Relaxed surfaces of Sc3As2S (Immm)

Miller indices refer to the conventional cell with roughly a = 3.8 Å, b = 5.4 Å, c = 11.4 Å. A slab's termination, or an adsorbate's site, needn't be the most stable one. Unless it was free, the lattice is the bulk crystal's, which may come from another functional.

A (103) slab with N added as an adsorbate (6 As, 1 N, 3 S and 9 Sc atoms), relaxed in RPBE with the first 12 atoms held:
19
Lattice="5.4582 0 0 -2.7291 8.1759 0 0 0 20.3622" pbc="T T F"
As 2.729 0.009 6.043
As 2.729 5.431 6.004
S 0 2.694 6.227
Sc 0 5.435 6.305
Sc 2.729 2.714 6.351
Sc 2.729 8.165 6.387
As 2.729 2.71 8.947
As 0 5.441 8.915
Sc 2.729 5.451 8.904
Sc 0 8.164 8.931
S 2.729 8.164 8.931
Sc 0 2.701 8.959
S 2.572 5.542 11.524
Sc 2.671 8.069 11.473
Sc -0.106 5.349 11.645
Sc 3.07 2.839 11.715
As -0.025 8.163 11.767
As 0.352 2.537 11.896
N -0.87 3.776 12.671

A (103) slab (6 As, 3 S and 9 Sc atoms), relaxed in RPBE with the first 12 atoms held:
18
Lattice="5.4582 0 0 -2.7291 8.1759 0 0 0 20.3622" pbc="T T F"
As 2.729 0.009 6.043
As 2.729 5.431 6.004
S 0 2.694 6.227
Sc 0 5.435 6.305
Sc 2.729 2.714 6.351
Sc 2.729 8.165 6.387
As 2.729 2.71 8.947
As 0 5.441 8.915
Sc 2.729 5.451 8.904
Sc 0 8.164 8.931
S 2.729 8.164 8.931
Sc 0 2.701 8.959
Sc -0.011 5.443 11.509
Sc 2.722 8.167 11.475
Sc 2.721 2.72 11.556
S 2.721 5.462 11.634
As -0.007 8.147 11.817
As -0.01 2.724 11.857

A (010) slab (6 As, 3 S and 9 Sc atoms), relaxed in RPBE:
18
Lattice="3.857 0 0 0 11.5538 0 0 0 20.3582" pbc="T T F"
As 1.929 1.94 7.307
As 1.929 9.614 7.307
S 1.929 5.777 7.393
Sc 0 0 7.617
Sc 0 3.833 7.583
Sc 0 7.721 7.583
S 0 0 10.179
Sc 1.929 1.906 10.179
As 0 3.844 10.179
Sc 1.929 5.777 10.179
As 0 7.71 10.179
Sc 1.929 9.648 10.179
Sc 0 0 12.741
Sc 0 3.833 12.775
Sc 0 7.721 12.775
S 1.929 5.777 12.965
As 1.929 1.94 13.051
As 1.929 9.614 13.051

A (010) slab with N added as an adsorbate (12 As, 1 N, 6 S and 18 Sc atoms), relaxed in RPBE with the first 24 atoms held:
37
Lattice="7.714 0 0 0 11.5538 0 0 0 20.3582" pbc="T T F"
As 1.929 1.94 6.057
As 5.786 1.94 6.057
S 1.929 5.777 6.143
S 5.786 5.777 6.143
As 1.929 9.614 6.057
As 5.786 9.614 6.057
Sc 0 3.833 6.333
Sc 3.857 3.833 6.333
Sc 0 7.721 6.333
Sc 3.857 7.721 6.333
Sc 0 0 6.367
Sc 3.857 0 6.367
S 0 0 8.929
S 3.857 0 8.929
Sc 1.929 1.906 8.929
Sc 5.786 1.906 8.929
As 0 3.844 8.929
As 3.857 3.844 8.929
Sc 1.929 5.777 8.929
Sc 5.786 5.777 8.929
As 0 7.71 8.929
As 3.857 7.71 8.929
Sc 1.929 9.648 8.929
Sc 5.786 9.648 8.929
Sc 3.964 0.068 11.487
Sc 7.607 0.068 11.487
Sc 3.858 3.832 11.52
Sc 7.713 3.832 11.52
S 1.929 5.566 11.58
S 5.786 5.77 11.691
Sc 0.181 7.747 11.667
Sc 3.676 7.747 11.667
As 1.929 1.926 11.761
As 5.786 1.988 11.845
As 5.786 9.608 11.803
As 1.929 9.924 11.822
N 1.929 8.2 12.612

A (010) slab with N added as an adsorbate (12 As, 1 N, 6 S and 18 Sc atoms), relaxed in RPBE with the first 24 atoms held:
37
Lattice="7.714 0 0 0 11.5538 0 0 0 20.3582" pbc="T T F"
As 1.929 1.94 6.057
As 5.786 1.94 6.057
S 1.929 5.777 6.143
S 5.786 5.777 6.143
As 1.929 9.614 6.057
As 5.786 9.614 6.057
Sc 0 3.833 6.333
Sc 3.857 3.833 6.333
Sc 0 7.721 6.333
Sc 3.857 7.721 6.333
Sc 0 0 6.367
Sc 3.857 0 6.367
S 0 0 8.929
S 3.857 0 8.929
Sc 1.929 1.906 8.929
Sc 5.786 1.906 8.929
As 0 3.844 8.929
As 3.857 3.844 8.929
Sc 1.929 5.777 8.929
Sc 5.786 5.777 8.929
As 0 7.71 8.929
As 3.857 7.71 8.929
Sc 1.929 9.648 8.929
Sc 5.786 9.648 8.929
Sc 3.907 3.729 11.528
Sc 3.908 7.822 11.528
Sc 0.017 11.552 11.499
Sc 3.846 11.552 11.506
Sc 7.709 3.994 11.627
S 5.572 5.776 11.594
Sc 7.71 7.556 11.627
S 2.195 5.776 11.659
As 1.91 1.948 11.801
As 5.813 1.911 11.813
As 1.911 9.603 11.801
As 5.813 9.64 11.814
N 0.664 5.775 12.471

A (105) slab (24 As, 12 S and 36 Sc atoms), relaxed in r2SCAN+rVV10:
72
Lattice="5.379 0 0 0 22.1589 0 0 0 26.6219" pbc="T T F"
S 2.69 0.132 7.439
Sc 0 0.284 7.65
As 2.69 13.819 7.897
As 0 2.764 8.005
Sc 0 13.956 8.172
Sc 2.69 2.629 8.272
As 2.69 5.286 8.615
As 0 16.464 8.628
Sc 2.69 16.302 8.938
Sc 0 5.229 8.985
S 0 7.791 9.408
S 2.69 18.893 9.41
Sc 2.69 7.762 9.55
Sc 0 18.877 9.594
As 2.69 10.385 9.854
As 0 21.511 10.043
Sc 2.69 21.484 10.003
Sc 0 10.285 10.153
Sc 2.69 12.975 10.528
As 0 12.999 10.606
As 2.69 1.945 10.774
Sc 0 1.98 10.767
Sc 2.69 4.56 11.349
S 0 4.547 11.425
Sc 0 15.633 11.363
S 2.69 15.617 11.368
Sc 0 7.141 12.004
As 2.69 7.154 12.042
Sc 2.69 18.256 11.997
As 0 18.238 12.062
Sc 2.69 9.799 12.632
As 0 9.757 12.679
Sc 0 20.891 12.692
As 2.69 20.868 12.663
S 2.69 12.375 13.233
Sc 0 12.382 13.257
S 0 1.294 13.389
Sc 2.69 1.287 13.365
As 2.69 3.912 13.943
Sc 2.69 14.937 13.93
Sc 0 3.87 13.99
As 0 14.96 13.958
As 0 6.515 14.58
Sc 2.69 6.528 14.618
Sc 0 17.571 14.625
As 2.69 17.59 14.56
S 2.69 9.122 15.196
Sc 0 9.109 15.273
S 0 20.211 15.253
Sc 2.69 20.195 15.259
As 0 11.724 15.848
Sc 2.69 11.689 15.855
As 2.69 0.669 16.016
Sc 0 0.694 16.094
Sc 2.69 3.384 16.469
Sc 0 14.344 16.618
As 2.69 14.317 16.579
As 0 3.284 16.768
Sc 2.69 16.951 17.028
Sc 0 5.907 17.071
S 2.69 5.878 17.214
S 0 16.935 17.212
Sc 2.69 8.44 17.637
Sc 0 19.526 17.684
As 0 8.383 18.006
As 2.69 19.363 17.994
Sc 0 11.04 18.35
Sc 2.69 21.872 18.45
As 2.69 10.905 18.617
As 0 22.008 18.724
Sc 2.69 13.385 18.972
S 0 13.537 19.183

A (105) slab (12 As, 6 S and 18 Sc atoms), relaxed in r2SCAN+rVV10 with the first 15 atoms held:
36
Lattice="5.379 0 0 -2.6895 11.0795 0 0 0 25.9786" pbc="T T F"
Sc 0 1.955 10.714
S 0 4.556 11.357
Sc 2.69 4.556 11.357
Sc 0 7.158 12.001
As 2.69 7.163 12.011
As 0 9.767 12.658
Sc 2.69 9.773 12.668
S 0 1.295 13.311
Sc 2.69 1.295 13.311
Sc 0 3.896 13.954
As 2.69 3.902 13.964
As 0 6.505 14.611
Sc 2.69 6.511 14.621
Sc 0 9.113 15.265
S 2.69 9.113 15.265
S 2.69 0.112 7.415
Sc 0 0.271 7.628
As 0 2.758 7.962
Sc 2.69 2.613 8.235
As 2.69 5.274 8.589
Sc 0 5.234 8.94
S 0 7.794 9.392
Sc 2.69 7.716 9.525
Sc 0 10.386 9.985
As 2.69 10.383 10.007
As 2.69 1.94 10.734
Sc 0 0.662 16.05
As 2.69 0.658 15.977
Sc 2.69 3.351 16.47
As 0 3.238 16.731
Sc 0 5.823 17.074
S 2.69 5.848 17.224
Sc 2.69 8.442 17.703
As 0 8.28 18.003
Sc 0 10.791 18.424
As 2.69 10.939 18.691

A (001) slab (12 As, 6 S and 18 Sc atoms), relaxed in r2SCAN+rVV10:
36
Lattice="5.379 0 0 0 7.6038 0 0 0 31.9798" pbc="T T F"
S 2.69 0 7.474
Sc 0 0.001 7.748
As 0 1.998 9.265
As 0 5.608 9.268
Sc 2.69 1.754 9.424
Sc 2.69 5.851 9.424
Sc 0 3.801 11.236
As 2.69 3.803 11.188
Sc 0 0.003 11.261
As 2.69 0.001 11.326
S 0 1.904 13.136
S 0 5.701 13.133
Sc 2.69 1.934 13.153
Sc 2.69 5.671 13.15
As 2.69 0 15.044
Sc 0 3.808 15.012
Sc 0 7.598 15.02
As 2.69 3.802 15.066
As 0 1.901 16.914
As 0 5.703 16.936
Sc 2.69 1.894 16.968
Sc 2.69 5.709 16.96
Sc 0 0.032 18.829
S 2.69 0.002 18.846
Sc 0 3.769 18.827
S 2.69 3.799 18.844
Sc 2.69 1.901 20.744
As 0 5.702 20.654
Sc 2.69 5.7 20.718
As 0 1.9 20.792
Sc 0 3.948 22.556
Sc 0 7.456 22.556
As 2.69 0.094 22.712
As 2.69 3.705 22.715
Sc 2.69 5.702 24.232
S 0 5.703 24.506
